Relaxed point defects in ErNiSi (Pnma)

Each is one defect in a periodic cell, named by the atoms that it adds and removes. Nearby atoms may have rearranged, and its site needn't be the most stable one. Unless it was free, the lattice is the bulk crystal's, which may come from another functional.

One Er vacancy (Er15Ni16Si16), relaxed in r2SCAN:
47
Lattice="-6.7672 0 7.0757 -6.7672 0 -7.0757 6.7672 -8.2277 0" pbc="T T T"
Si -2.113 -5.122 -6.474
Er -3.467 -3.071 -4.982
Si -5.548 -0.956 -4.274
Ni -1.256 -5.145 -4.183
Ni -8.023 -1.026 -4.183
Si -1.245 -7.199 -2.987
Ni 1.271 -7.199 -2.981
Ni -5.531 -3.088 -2.991
Si -8.052 -3.11 -2.925
Si -1.284 -3.061 -2.925
Er -3.34 -1.02 -2.16
Er -3.301 -5.143 -2.147
Er -10.069 -1.028 -2.147
Er 0.066 -5.147 -1.479
Er -6.701 -1.023 -1.479
Er -6.704 -5.207 -1.341
Si -4.68 -3.075 -0.663
Si -4.633 -7.199 -0.635
Ni -2.088 -7.199 -0.607
Si 2.055 -7.199 -0.638
Ni 4.537 -7.199 -0.579
Ni -8.879 -3.08 -0.606
Ni -2.111 -3.091 -0.606
Si -2.072 -5.152 0.603
Ni 2.107 -5.153 0.551
Ni -4.57 -5.115 0.553
Ni -11.338 -1.055 0.553
Si -8.839 -1.019 0.603
Ni -4.661 -1.018 0.551
Si -2.113 -1.049 0.602
Er -0.06 -7.199 1.42
Er -6.832 -3.052 1.406
Er -0.065 -3.119 1.406
Er -3.506 -7.199 2.071
Er 3.386 -7.199 2.081
Er -3.467 -3.099 2.093
Si -5.548 -5.215 2.802
Si 1.299 -5.157 2.913
Si -5.468 -1.014 2.913
Ni -1.246 -5.144 2.953
Ni -8.014 -1.027 2.953
Ni 1.261 -7.199 4.138
Ni -5.531 -3.082 4.085
Si -1.298 -7.199 4.15
Er -3.34 -5.151 4.916
Er -6.704 -0.964 5.735
Si -4.68 -3.096 6.413

One Ni vacancy (Er16Ni15Si16), relaxed in r2SCAN:
47
Lattice="-6.7672 0 7.0757 -6.7672 0 -7.0757 6.7672 -8.2277 0" pbc="T T T"
Si -2.073 -5.157 -6.441
Er -0.049 -7.199 -5.556
Er -3.43 -3.099 -4.982
Si -5.443 -1.121 -4.224
Ni -1.218 -5.145 -4.103
Ni -7.985 -1.026 -4.103
Si -1.484 -7.199 -2.921
Si -8.052 -3.078 -2.89
Ni -5.498 -3.102 -2.947
Si -1.285 -3.093 -2.89
Er -3.341 -5.131 -2.105
Er -3.293 -1.05 -2.094
Er -10.108 -1.04 -2.105
Er 0.097 -5.249 -1.524
Er -6.671 -0.922 -1.524
Er -6.7 -5.161 -1.421
Si -4.679 -7.199 -0.611
Ni -2.112 -7.199 -0.584
Ni 4.686 -7.199 -0.574
Ni -8.901 -3.084 -0.584
Si -4.695 -3.082 -0.63
Ni -2.134 -3.087 -0.584
Si 2.19 -7.199 -0.508
Si -2.064 -5.155 0.615
Ni -4.659 -5.143 0.572
Ni 2.11 -5.122 0.581
Ni -11.427 -1.028 0.572
Si -8.831 -1.016 0.615
Ni -4.657 -1.048 0.581
Si -2.073 -1.014 0.634
Er -0.05 -7.199 1.411
Er -0.077 -3.122 1.398
Er -6.844 -3.048 1.398
Er -3.441 -7.199 2.128
Er 3.304 -7.199 2.139
Er -3.43 -3.072 2.094
Si -5.443 -5.05 2.852
Si 1.289 -5.138 2.908
Si -5.478 -1.033 2.908
Ni -1.255 -5.141 2.969
Ni -8.022 -1.03 2.969
Ni 1.229 -7.199 4.109
Ni -5.498 -3.069 4.128
Si -1.319 -7.199 4.171
Er -3.293 -5.12 4.982
Er -6.7 -1.009 5.655
Si -4.695 -3.089 6.446

One Si vacancy (Er16Ni16Si15), relaxed in r2SCAN:
47
Lattice="-6.7672 0 7.0757 -6.7672 0 -7.0757 6.7672 -8.2277 0" pbc="T T T"
Si -2.068 -5.118 -6.448
Er -0.061 -7.199 -5.64
Er -3.459 -3.082 -4.961
Si -5.467 -1.029 -4.163
Ni -1.248 -5.124 -4.104
Ni -8.015 -1.047 -4.104
Ni 1.306 -7.199 -2.954
Ni -5.538 -3.089 -2.951
Si -1.294 -7.199 -2.914
Si -8.082 -3.064 -2.864
Si -1.315 -3.107 -2.864
Er -3.321 -5.162 -2.101
Er -10.088 -1.008 -2.101
Er -3.333 -1.018 -2.114
Er -6.754 -5.268 -1.546
Er 0.061 -5.173 -1.415
Er -6.707 -0.998 -1.415
Si -4.708 -3.105 -0.659
Si -4.699 -7.199 -0.598
Si 2.048 -7.199 -0.622
Ni -8.915 -3.081 -0.579
Ni -2.148 -3.09 -0.579
Ni -2.108 -7.199 -0.547
Ni 4.48 -7.199 -0.409
Ni -4.656 -5.14 0.569
Si -2.098 -5.145 0.632
Ni 2.144 -5.128 0.563
Si -2.068 -1.052 0.628
Ni -11.424 -1.031 0.569
Si -8.865 -1.026 0.632
Ni -4.623 -1.042 0.563
Er -6.821 -3.11 1.398
Er -0.054 -3.061 1.398
Er -0.08 -7.199 1.503
Er -3.456 -7.199 2.124
Er 3.33 -7.199 2.117
Er -3.459 -3.089 2.115
Si -5.467 -5.142 2.913
Si 1.301 -5.14 2.896
Ni -1.185 -4.984 2.904
Ni -7.952 -1.186 2.904
Si -5.467 -1.031 2.896
Ni 1.531 -7.199 4.097
Ni -5.538 -3.082 4.124
Er -3.333 -5.153 4.962
Er -6.754 -0.903 5.529
Si -4.708 -3.066 6.417
